Relaxed structures: Pnma Co2Si(100) on I4/mmm MoSi2(001)

2 cells of Co2Si(100) on 5 of MoSi2(001), with [010] along [120]; the film is strained by +2.4% and −2.3% in the plane and +0.3% along its normal. The learned potential PET-MAD placed the film on the substrate, for up to three pairs of terminations. DFT then relaxed up to 6 Å on each side of the interface, with the rest of the substrate held and the rest of the film rigid, and the same atoms of each slab alone.

The interface (40 Co, 15 Mo and 50 Si atoms), relaxed in r2SCAN+rVV10:
105
Lattice="3.1979 6.3958 0 -6.3958 3.1979 0 0 0 35.84" pbc="T T F"
Si -1.597 1.596 6.689
Si -4.794 4.794 6.689
Si -1.597 4.794 6.689
Si 1.601 4.794 6.689
Si -1.596 7.992 6.689
Mo -3.198 3.196 7.929
Mo 0 3.196 7.929
Mo -3.198 6.394 7.929
Mo 0 6.394 7.929
Mo 3.198 6.394 7.929
Si -1.599 1.598 9.185
Si -4.796 4.795 9.185
Si -1.599 4.795 9.185
Si 1.599 4.795 9.185
Si -1.598 7.993 9.185
Si 0 0 10.489
Si -3.198 3.198 10.489
Si 0 3.198 10.489
Si -3.198 6.396 10.489
Si 0 6.396 10.489
Mo -1.599 1.599 11.76
Mo -4.797 4.797 11.76
Mo -1.599 4.797 11.76
Mo 1.599 4.797 11.76
Mo -1.599 7.995 11.76
Si -3.192 3.202 13.035
Si -0.002 3.194 13.049
Si -0.004 0.013 13.077
Si -3.206 6.397 13.058
Si 0.006 6.402 13.076
Si -1.614 1.592 14.43
Si -4.8 4.799 14.388
Si -1.574 4.813 14.378
Si 1.612 4.807 14.418
Si -1.604 8.011 14.393
Mo -3.202 3.221 15.563
Mo 0.021 3.183 15.63
Mo -3.182 6.412 15.62
Mo -0.014 6.404 15.723
Mo -0.029 0.036 15.753
Si -1.587 4.56 16.901
Si -1.571 8.131 16.891
Si 1.588 4.686 16.968
Si -4.767 4.95 17
Si -1.589 1.976 17.194
Co -3.449 3.264 18.114
Co -1.91 6.33 18.094
Co 1.627 6.472 18.309
Co 0.114 3.408 18.358
Co -2.467 8.673 18.997
Co -4.107 5.449 19.114
Si -0.387 7.589 19.173
Si -1.979 4.432 19.332
Si 0.331 1.225 19.424
Si 2.008 4.418 19.542
Co -1.694 2.245 19.716
Co -0.071 5.46 19.835
Co -3.891 3.355 20.443
Co -2.286 6.572 20.422
Co 0.517 3.142 20.765
Co 2.14 6.356 20.755
Co -1.678 4.255 21.514
Co -0.087 7.469 21.452
Si -3.799 5.314 21.567
Si -2.205 8.525 21.555
Si -1.364 2.094 22.004
Si 0.225 5.316 22.061
Co -5.688 4.265 22.189
Co -4.093 7.467 22.162
Co -3.488 3.159 22.811
Co -1.894 6.375 22.799
Co 0.124 3.352 23.198
Co 1.726 6.561 23.194
Co -4.067 5.459 23.833
Co -2.468 8.657 23.833
Si -1.963 4.401 23.958
Si -0.364 7.598 23.958
Si 0.434 1.208 24.445
Si 2.033 4.406 24.445
Co -1.67 2.256 24.586
Co -0.071 5.454 24.586
Co -3.845 3.345 25.195
Co -2.246 6.543 25.195
Co 0.503 3.171 25.593
Co 2.102 6.369 25.593
Co -1.667 4.255 26.237
Co -0.069 7.452 26.237
Si -3.769 5.306 26.296
Si -2.17 8.504 26.296
Si -1.402 2.124 26.88
Co -5.667 4.257 26.902
Si 0.197 5.322 26.88
Co -4.068 7.455 26.902
Co -3.521 3.183 27.627
Co -1.922 6.381 27.627
Co 0.216 3.314 28.005
Co 1.815 6.512 28.005
Co -4.071 5.459 28.519
Co -2.472 8.657 28.519
Si -1.926 4.385 28.638
Si -0.327 7.582 28.638
Si 0.376 1.238 29.127
Si 1.975 4.436 29.127
Co -1.641 2.245 29.222
Co -0.042 5.443 29.222

The strained slab of Pnma Co2Si(100) alone (40 Co and 20 Si atoms), relaxed in r2SCAN+rVV10:
60
Lattice="3.1979 6.3958 0 -6.3958 3.1979 0 0 0 25.6" pbc="T T F"
Co -3.795 3.366 7.304
Co -2.196 6.564 7.303
Co 0.058 3.439 7.556
Co 1.656 6.636 7.556
Si -1.977 4.456 8.121
Si -0.378 7.654 8.121
Si 0.325 1.307 8.301
Si 1.924 4.504 8.302
Co -4.083 5.509 8.395
Co -2.484 8.707 8.395
Co -1.728 2.333 8.866
Co -0.129 5.531 8.867
Co -3.87 3.404 9.556
Co -2.271 6.602 9.556
Co 0.484 3.225 9.857
Co 2.083 6.424 9.857
Co -1.707 4.321 10.507
Co -0.108 7.519 10.507
Si -3.813 5.374 10.691
Si -2.213 8.572 10.691
Si -1.395 2.166 11.107
Si 0.204 5.364 11.107
Co -5.719 4.329 11.271
Co -4.12 7.527 11.27
Co -3.49 3.213 11.895
Co -1.891 6.411 11.895
Co 0.093 3.421 12.284
Co 1.692 6.619 12.284
Co -4.088 5.515 12.928
Co -2.49 8.713 12.928
Si -1.984 4.457 13.053
Si -0.385 7.655 13.053
Si 0.413 1.264 13.54
Si 2.012 4.462 13.54
Co -1.692 2.313 13.68
Co -0.093 5.511 13.68
Co -3.867 3.402 14.29
Co -2.268 6.6 14.29
Co 0.481 3.227 14.688
Co 2.08 6.425 14.688
Co -1.689 4.311 15.332
Co -0.09 7.509 15.332
Si -3.79 5.363 15.391
Si -2.191 8.561 15.391
Si -1.424 2.181 15.975
Co -5.689 4.313 15.996
Si 0.175 5.379 15.975
Co -4.09 7.511 15.996
Co -3.542 3.24 16.721
Co -1.944 6.438 16.721
Co 0.194 3.37 17.099
Co 1.793 6.568 17.099
Co -4.093 5.515 17.613
Co -2.494 8.713 17.613
Si -1.948 4.441 17.733
Si -0.349 7.639 17.733
Si 0.354 1.294 18.222
Si 1.953 4.492 18.222
Co -1.663 2.301 18.317
Co -0.064 5.499 18.317

The interface (40 Co, 15 Mo and 50 Si atoms), relaxed in r2SCAN+rVV10:
105
Lattice="3.1979 6.3958 0 -6.3958 3.1979 0 0 0 36" pbc="T T F"
Si -1.597 1.596 6.576
Si -4.794 4.794 6.576
Si -1.597 4.794 6.576
Si 1.601 4.794 6.576
Si -1.596 7.992 6.576
Mo -3.198 3.196 7.816
Mo 0 3.196 7.816
Mo -3.198 6.394 7.816
Mo 0 6.394 7.816
Mo 3.198 6.394 7.816
Si -1.599 1.598 9.072
Si -4.796 4.795 9.072
Si -1.599 4.795 9.072
Si 1.599 4.795 9.072
Si -1.598 7.993 9.072
Si 0 0 10.375
Si -3.198 3.198 10.375
Si 0 3.198 10.375
Si -3.198 6.396 10.375
Si 0 6.396 10.375
Mo -1.599 1.599 11.647
Mo -4.797 4.797 11.647
Mo -1.599 4.797 11.647
Mo 1.599 4.797 11.647
Mo -1.599 7.995 11.647
Si -0.004 3.195 12.929
Si -3.206 6.394 12.938
Si 3.188 6.393 12.948
Si -3.193 3.201 12.954
Si 0.013 6.398 12.951
Si -1.608 1.611 14.308
Si -4.831 4.784 14.269
Si -1.565 4.816 14.255
Si 1.594 4.764 14.295
Si -1.568 7.983 14.265
Mo -0.023 3.193 15.477
Mo -3.185 6.395 15.511
Mo -3.198 3.243 15.559
Mo 0.033 6.407 15.584
Mo -3.221 9.532 15.553
Si -1.53 7.995 16.747
Si -5.024 4.734 16.764
Si -1.492 4.854 16.76
Si 1.547 4.46 16.948
Si -1.515 1.814 16.993
Co -3.346 5.254 18.03
Co 1.644 6.291 18.076
Co 0.311 2.877 18.232
Co -2.536 8.148 18.688
Si -0.41 7.185 18.882
Si -1.844 3.913 18.969
Si -5.882 3.992 19.268
Si -4.324 6.99 19.441
Co -1.655 1.821 19.543
Co 0.009 5.034 19.563
Co -3.849 2.998 19.988
Co -2.2 6.073 20.094
Co 2.16 5.897 20.449
Co 0.438 2.743 20.604
Co -1.714 3.841 21.199
Si -3.807 4.901 21.236
Co -0.069 7.031 21.151
Si -2.171 8.087 21.186
Si -1.384 1.667 21.794
Si 0.217 4.896 21.793
Co -5.676 3.829 21.854
Co -4.08 7.029 21.874
Co -3.499 2.737 22.466
Co -1.881 5.942 22.49
Co 0.123 2.93 22.945
Co 1.745 6.119 22.91
Co -4.058 5.021 23.523
Co -2.454 8.217 23.498
Si -1.965 3.974 23.653
Si -0.366 7.172 23.653
Si -5.962 3.974 24.153
Si -4.363 7.172 24.153
Co -1.671 1.835 24.279
Co -0.072 5.033 24.279
Co -3.848 2.92 24.876
Co -2.249 6.118 24.876
Co 0.493 2.746 25.301
Co 2.092 5.944 25.301
Co -1.679 3.833 25.938
Co -0.08 7.031 25.938
Si -3.782 4.886 25.98
Si -2.183 8.084 25.98
Si -1.37 1.681 26.557
Co -5.663 3.827 26.613
Si 0.229 4.878 26.557
Co -4.064 7.025 26.613
Co -3.483 2.737 27.258
Co -1.884 5.935 27.258
Co 0.216 2.887 27.737
Co 1.815 6.085 27.737
Co -4.064 5.027 28.217
Co -2.465 8.225 28.217
Si -2.009 4 28.572
Si -0.41 7.198 28.572
Co -1.661 1.827 28.898
Si -5.981 3.988 28.917
Co -0.062 5.025 28.898
Si -4.382 7.186 28.917
Co -3.908 2.95 29.485
Co -2.309 6.148 29.485

The strained slab of Pnma Co2Si(100) alone (40 Co and 20 Si atoms), relaxed in r2SCAN+rVV10:
60
Lattice="3.1979 6.3958 0 -6.3958 3.1979 0 0 0 25.6" pbc="T T F"
Co 0.061 2.968 7.197
Co 1.659 6.162 7.197
Si -1.992 3.993 7.748
Si -0.393 7.189 7.748
Co -4.08 5.035 7.784
Co -2.479 8.235 7.784
Si 0.397 0.799 8.152
Si -4.396 7.193 8.155
Co -1.647 1.821 8.497
Co -0.047 5.018 8.498
Co -3.763 2.879 8.939
Co -2.165 6.078 8.938
Co 0.509 2.742 9.438
Co 2.108 5.94 9.438
Co -1.671 3.832 10.066
Si -3.776 4.884 10.116
Co -0.072 7.03 10.066
Si -2.177 8.082 10.116
Si -1.388 1.692 10.727
Si 0.21 4.89 10.727
Co -5.686 3.841 10.765
Co -4.088 7.039 10.765
Co -3.493 2.743 11.36
Co -1.894 5.941 11.36
Co 0.137 2.929 11.833
Co 1.736 6.127 11.833
Co -4.054 5.023 12.404
Co -2.456 8.221 12.404
Si -1.965 3.977 12.554
Si -0.366 7.175 12.554
Si -5.962 3.977 13.054
Si -4.363 7.174 13.054
Co -1.67 1.838 13.18
Co -0.071 5.035 13.18
Co -3.848 2.922 13.777
Co -2.249 6.12 13.777
Co 0.493 2.749 14.202
Co 2.092 5.947 14.202
Co -1.678 3.836 14.839
Co -0.079 7.034 14.839
Si -3.782 4.888 14.881
Si -2.183 8.086 14.881
Si -1.369 1.683 15.458
Co -5.663 3.83 15.514
Si 0.23 4.881 15.458
Co -4.064 7.028 15.514
Co -3.482 2.74 16.159
Co -1.883 5.938 16.159
Co 0.216 2.889 16.638
Co 1.815 6.087 16.638
Co -4.063 5.029 17.118
Co -2.464 8.227 17.118
Si -2.009 4.003 17.473
Si -0.41 7.201 17.473
Co -1.66 1.83 17.8
Si -5.98 3.99 17.818
Co -0.061 5.028 17.8
Si -4.381 7.188 17.818
Co -3.908 2.952 18.387
Co -2.309 6.15 18.387

The interface (40 Co, 15 Mo and 50 Si atoms), relaxed in r2SCAN+rVV10:
105
Lattice="3.1979 6.3958 0 -6.3958 3.1979 0 0 0 35.84" pbc="T T F"
Si -1.597 1.596 6.604
Si -4.794 4.794 6.604
Si -1.597 4.794 6.604
Si 1.601 4.794 6.604
Si -1.596 7.992 6.604
Mo -3.198 3.196 7.844
Mo 0 3.196 7.844
Mo -3.198 6.394 7.844
Mo 0 6.394 7.844
Mo 3.198 6.394 7.844
Si -1.599 1.598 9.1
Si -4.796 4.795 9.1
Si -1.599 4.795 9.1
Si 1.599 4.795 9.1
Si -1.598 7.993 9.1
Si 0 0 10.403
Si -3.198 3.198 10.403
Si 0 3.198 10.403
Si -3.198 6.396 10.403
Si 0 6.396 10.403
Mo -1.599 1.599 11.675
Mo -4.797 4.797 11.675
Mo -1.599 4.797 11.675
Mo 1.599 4.797 11.675
Mo -1.599 7.995 11.675
Si -0.007 0.007 12.954
Si -3.197 3.185 12.98
Si 0.006 3.188 12.982
Si -3.191 6.396 12.97
Si -0.002 6.416 12.964
Si -1.566 1.626 14.34
Si -4.784 4.76 14.312
Si -1.619 4.785 14.303
Si 1.564 4.808 14.257
Si -1.606 8.021 14.292
Mo -0.001 0.014 15.48
Mo -3.192 3.172 15.637
Mo 0.032 3.192 15.629
Mo -3.223 6.355 15.58
Mo -0.004 6.447 15.55
Si -1.385 4.893 16.746
Si 1.661 4.994 16.679
Si -1.82 7.922 16.817
Si -4.831 4.626 16.922
Si -1.749 1.25 17.249
Co -4.687 6.573 18.083
Co -6.258 3.271 18.172
Co -1.825 3.356 18.252
Si -2.732 5.652 18.424
Si -3.809 2.476 18.487
Co -0.615 6.568 18.515
Si 0.04 2.22 18.902
Si 1.527 5.458 19.041
Co -4.33 4.415 19.445
Co -2.756 7.638 19.514
Co -1.721 1.178 19.756
Co -0.072 4.241 19.874
Si -5.979 3.267 20.622
Co -2.24 5.397 20.594
Si -4.359 6.434 20.635
Co -3.916 2.163 20.669
Si -1.986 3.237 21.008
Si -0.316 6.406 20.985
Co 0.11 2.193 21.281
Co 1.74 5.4 21.302
Co -4.085 4.311 21.903
Co -2.508 7.488 21.927
Co -2.106 1.31 22.275
Co -0.507 4.501 22.279
Co -6.282 3.402 22.914
Co -4.695 6.588 22.922
Si -4.192 2.354 23.079
Si -2.583 5.544 23.067
Si -0.194 2.347 23.548
Si 1.405 5.545 23.548
Co -2.299 3.406 23.673
Co -0.7 6.604 23.673
Co -4.49 4.498 24.302
Co -2.891 7.696 24.302
Co -1.704 1.105 24.681
Co -0.105 4.302 24.681
Co -3.918 2.213 25.324
Co -2.319 5.41 25.324
Si -6.003 3.256 25.459
Si -4.404 6.454 25.459
Si -2.008 3.256 25.904
Si -0.409 6.454 25.904
Co 0.095 2.204 26.086
Co 1.695 5.402 26.086
Co -4.106 4.305 26.719
Co -2.507 7.503 26.719
Co -2.071 1.29 27.034
Co -0.472 4.488 27.034
Co 0.074 0.22 27.712
Co 1.673 3.418 27.712
Si -4.278 2.394 28.209
Co -2.29 3.399 28.222
Si -2.679 5.592 28.209
Co -0.691 6.597 28.222
Si -0.169 2.342 28.452
Si 1.43 5.54 28.452
Co -4.514 4.512 29.006
Co -2.915 7.71 29.006
Co -2.003 1.262 29.295
Co -0.404 4.46 29.295

The strained slab of Pnma Co2Si(100) alone (40 Co and 20 Si atoms), relaxed in r2SCAN+rVV10:
60
Lattice="3.1979 6.3958 0 -6.3958 3.1979 0 0 0 25.6" pbc="T T F"
Co -6.252 3.399 7.298
Co -4.652 6.598 7.298
Si -4.244 2.396 7.372
Si -2.645 5.594 7.372
Si -0.135 2.34 7.845
Si 1.463 5.539 7.844
Co -2.277 3.411 8.002
Co -0.678 6.609 8.003
Co -4.381 4.463 8.5
Co -2.782 7.661 8.5
Co -1.73 1.139 8.871
Co -0.131 4.336 8.871
Co -3.89 2.219 9.606
Si -6.02 3.284 9.616
Co -2.291 5.417 9.606
Si -4.421 6.482 9.616
Si -1.988 3.267 10.215
Si -0.389 6.465 10.215
Co 0.106 2.22 10.28
Co 1.705 5.418 10.28
Co -4.093 4.319 10.904
Co -2.494 7.517 10.904
Co -2.067 1.308 11.316
Co -0.468 4.505 11.316
Co -6.263 3.404 11.916
Co -4.664 6.601 11.916
Si -4.175 2.363 12.078
Si -2.575 5.561 12.078
Si -0.172 2.355 12.561
Si 1.427 5.553 12.561
Co -2.276 3.414 12.686
Co -0.677 6.612 12.686
Co -4.467 4.506 13.315
Co -2.868 7.704 13.315
Co -1.681 1.112 13.694
Co -0.082 4.31 13.694
Co -3.895 2.22 14.337
Co -2.296 5.418 14.337
Si -5.981 3.264 14.472
Si -4.381 6.462 14.472
Si -1.985 3.264 14.917
Si -0.386 6.462 14.917
Co 0.118 2.212 15.099
Co 1.717 5.41 15.099
Co -4.083 4.313 15.732
Co -2.484 7.511 15.732
Co -2.048 1.298 16.047
Co -0.449 4.495 16.047
Co 0.097 0.228 16.725
Co 1.696 3.425 16.725
Si -4.255 2.402 17.222
Co -2.267 3.407 17.235
Si -2.656 5.6 17.222
Co -0.668 6.604 17.235
Si -0.146 2.349 17.465
Si 1.453 5.547 17.465
Co -4.492 4.519 18.019
Co -2.892 7.717 18.019
Co -1.98 1.269 18.308
Co -0.381 4.467 18.308
